Relaxed structures from a DFT study of a single Rh adatom at an A step (with a square microfacet), with Sb in every second site of its edge, of Rh(111)

They can include metastable forms and reference structures, such as a clean host or a free molecule. Learned potentials proposed many of the starting structures, and made any amorphous part.

A clean slab (Rh78Sb2, net moment 3.3 μB), relaxed in r2SCAN+rVV10 with the first 40 atoms held:
80
Lattice="10.7147 0 0 0 11.0444 0 0 0 24.2" pbc="T T F"
Rh 0 1.299 2
Rh 2.679 1.299 2
Rh 5.357 1.299 2
Rh 8.036 1.299 2
Rh 1.339 10.07 2.459
Rh 4.018 10.07 2.459
Rh 6.697 10.07 2.459
Rh 9.375 10.07 2.459
Rh 0 7.796 2.919
Rh 2.679 7.796 2.919
Rh 5.357 7.796 2.919
Rh 8.036 7.796 2.919
Rh 1.339 5.522 3.378
Rh 4.018 5.522 3.378
Rh 6.697 5.522 3.378
Rh 9.375 5.522 3.378
Rh 0 3.248 3.837
Rh 2.679 3.248 3.837
Rh 5.357 3.248 3.837
Rh 8.036 3.248 3.837
Rh 1.339 0.974 4.297
Rh 4.018 0.974 4.297
Rh 6.697 0.974 4.297
Rh 9.375 0.974 4.297
Rh 0 9.745 4.756
Rh 2.679 9.745 4.756
Rh 5.357 9.745 4.756
Rh 8.036 9.745 4.756
Rh 1.339 7.471 5.216
Rh 4.018 7.471 5.216
Rh 6.697 7.471 5.216
Rh 9.375 7.471 5.216
Rh 0 5.197 5.675
Rh 2.679 5.197 5.675
Rh 5.357 5.197 5.675
Rh 8.036 5.197 5.675
Rh 1.339 2.924 6.134
Rh 4.018 2.924 6.134
Rh 6.697 2.924 6.134
Rh 9.375 2.924 6.134
Rh 0 0.657 6.586
Rh 2.679 0.657 6.586
Rh 5.357 0.657 6.586
Rh 8.036 0.657 6.586
Rh 1.339 9.439 7.023
Rh 4.018 9.426 7.018
Rh 6.697 9.439 7.023
Rh 9.375 9.426 7.018
Rh 2.68 7.167 7.487
Rh 5.356 7.167 7.487
Rh 8.037 7.167 7.487
Rh 10.713 7.167 7.487
Rh 1.339 4.887 7.928
Rh 4.018 4.892 7.93
Rh 6.697 4.887 7.928
Rh 9.375 4.892 7.93
Rh 0.007 2.591 8.395
Rh 2.671 2.591 8.395
Rh 5.364 2.591 8.395
Rh 8.029 2.591 8.395
Rh 1.339 0.303 8.921
Rh 4.018 0.308 8.924
Rh 6.697 0.303 8.921
Rh 9.375 0.308 8.924
Rh 0.006 9.104 9.285
Rh 2.672 9.104 9.285
Rh 5.364 9.104 9.285
Rh 8.03 9.104 9.285
Rh 1.339 6.845 9.752
Rh 4.018 6.828 9.756
Rh 6.697 6.845 9.752
Rh 9.375 6.828 9.756
Rh 0.011 4.611 10.192
Rh 2.667 4.611 10.192
Rh 5.369 4.611 10.192
Rh 8.025 4.611 10.192
Rh 1.339 2.335 10.655
Rh 6.697 2.335 10.655
Sb 4.018 2.237 10.817
Sb 9.375 2.237 10.817

A clean slab (Rh78Sb2), relaxed in PBEsol with the first 40 atoms held:
80
Lattice="10.692 0 0 0 11.0211 0 0 0 24.1489" pbc="T T F"
Rh 0 1.297 1.996
Rh 2.673 1.297 1.996
Rh 5.346 1.297 1.996
Rh 8.019 1.297 1.996
Rh 1.337 10.049 2.454
Rh 4.01 10.049 2.454
Rh 6.683 10.049 2.454
Rh 9.355 10.049 2.454
Rh 0 7.78 2.913
Rh 2.673 7.78 2.913
Rh 5.346 7.78 2.913
Rh 8.019 7.78 2.913
Rh 1.337 5.511 3.371
Rh 4.01 5.511 3.371
Rh 6.683 5.511 3.371
Rh 9.355 5.511 3.371
Rh 0 3.241 3.829
Rh 2.673 3.241 3.829
Rh 5.346 3.241 3.829
Rh 8.019 3.241 3.829
Rh 1.337 0.972 4.288
Rh 4.01 0.972 4.288
Rh 6.683 0.972 4.288
Rh 9.355 0.972 4.288
Rh 0 9.725 4.746
Rh 2.673 9.725 4.746
Rh 5.346 9.725 4.746
Rh 8.019 9.725 4.746
Rh 1.337 7.455 5.205
Rh 4.01 7.455 5.205
Rh 6.683 7.455 5.205
Rh 9.355 7.455 5.205
Rh 0 5.186 5.663
Rh 2.673 5.186 5.663
Rh 5.346 5.186 5.663
Rh 8.019 5.186 5.663
Rh 1.337 2.917 6.122
Rh 4.01 2.917 6.122
Rh 6.683 2.917 6.122
Rh 9.355 2.917 6.122
Rh 0.001 0.656 6.568
Rh 2.672 0.656 6.568
Rh 5.347 0.656 6.568
Rh 8.018 0.656 6.568
Rh 1.337 9.421 7.001
Rh 4.01 9.41 6.996
Rh 6.683 9.421 7.001
Rh 9.355 9.41 6.996
Rh 2.674 7.154 7.464
Rh 5.345 7.154 7.464
Rh 8.02 7.154 7.464
Rh 10.691 7.154 7.464
Rh 1.337 4.876 7.907
Rh 4.01 4.88 7.911
Rh 6.683 4.876 7.907
Rh 9.355 4.88 7.911
Rh 0.007 2.587 8.376
Rh 2.666 2.587 8.376
Rh 5.353 2.587 8.376
Rh 8.012 2.587 8.376
Rh 1.337 0.306 8.905
Rh 4.01 0.303 8.895
Rh 6.683 0.306 8.905
Rh 9.355 0.303 8.895
Rh 0.007 9.082 9.255
Rh 2.666 9.082 9.255
Rh 5.353 9.082 9.255
Rh 8.012 9.082 9.255
Rh 1.337 6.835 9.717
Rh 4.01 6.816 9.723
Rh 6.683 6.835 9.717
Rh 9.355 6.816 9.723
Rh 0.011 4.611 10.162
Rh 2.662 4.611 10.162
Rh 5.357 4.611 10.162
Rh 8.008 4.611 10.162
Rh 1.337 2.343 10.626
Rh 6.683 2.343 10.626
Sb 4.01 2.24 10.79
Sb 9.355 2.24 10.79

A clean slab (Rh78Sb2), relaxed in RPBE with the first 40 atoms held:
80
Lattice="10.9002 0 0 0 11.2357 0 0 0 24.6191" pbc="T T F"
Rh 0 1.322 2.035
Rh 2.725 1.322 2.035
Rh 5.45 1.322 2.035
Rh 8.175 1.322 2.035
Rh 1.363 10.244 2.502
Rh 4.088 10.244 2.502
Rh 6.813 10.244 2.502
Rh 9.538 10.244 2.502
Rh 0 7.931 2.969
Rh 2.725 7.931 2.969
Rh 5.45 7.931 2.969
Rh 8.175 7.931 2.969
Rh 1.363 5.618 3.437
Rh 4.088 5.618 3.437
Rh 6.813 5.618 3.437
Rh 9.538 5.618 3.437
Rh 0 3.305 3.904
Rh 2.725 3.305 3.904
Rh 5.45 3.305 3.904
Rh 8.175 3.305 3.904
Rh 1.363 0.991 4.371
Rh 4.088 0.991 4.371
Rh 6.813 0.991 4.371
Rh 9.538 0.991 4.371
Rh 0 9.914 4.839
Rh 2.725 9.914 4.839
Rh 5.45 9.914 4.839
Rh 8.175 9.914 4.839
Rh 1.363 7.601 5.306
Rh 4.088 7.601 5.306
Rh 6.813 7.601 5.306
Rh 9.538 7.601 5.306
Rh 0 5.287 5.773
Rh 2.725 5.287 5.773
Rh 5.45 5.287 5.773
Rh 8.175 5.287 5.773
Rh 1.363 2.974 6.241
Rh 4.088 2.974 6.241
Rh 6.813 2.974 6.241
Rh 9.538 2.974 6.241
Rh 0.001 0.67 6.692
Rh 2.724 0.67 6.692
Rh 5.451 0.67 6.692
Rh 8.175 0.67 6.692
Rh 1.363 9.605 7.132
Rh 4.088 9.593 7.126
Rh 6.813 9.605 7.132
Rh 9.538 9.593 7.126
Rh 2.727 7.293 7.606
Rh 5.449 7.293 7.606
Rh 8.177 7.293 7.606
Rh 10.899 7.293 7.606
Rh 1.363 4.971 8.057
Rh 4.088 4.976 8.06
Rh 6.813 4.971 8.057
Rh 9.538 4.976 8.06
Rh 0.008 2.636 8.539
Rh 2.717 2.636 8.539
Rh 5.458 2.636 8.539
Rh 8.168 2.636 8.539
Rh 1.363 0.309 9.07
Rh 4.088 0.311 9.07
Rh 6.813 0.309 9.07
Rh 9.538 0.311 9.07
Rh 0.007 9.259 9.43
Rh 2.718 9.259 9.43
Rh 5.457 9.259 9.43
Rh 8.168 9.259 9.43
Rh 4.088 6.946 9.911
Rh 9.538 6.946 9.911
Rh 1.363 6.971 9.903
Rh 6.813 6.971 9.903
Rh 0.011 4.7 10.358
Rh 2.713 4.7 10.358
Rh 5.462 4.7 10.358
Rh 8.164 4.7 10.358
Rh 1.363 2.389 10.838
Rh 6.813 2.389 10.838
Sb 4.088 2.289 10.993
Sb 9.538 2.289 10.993
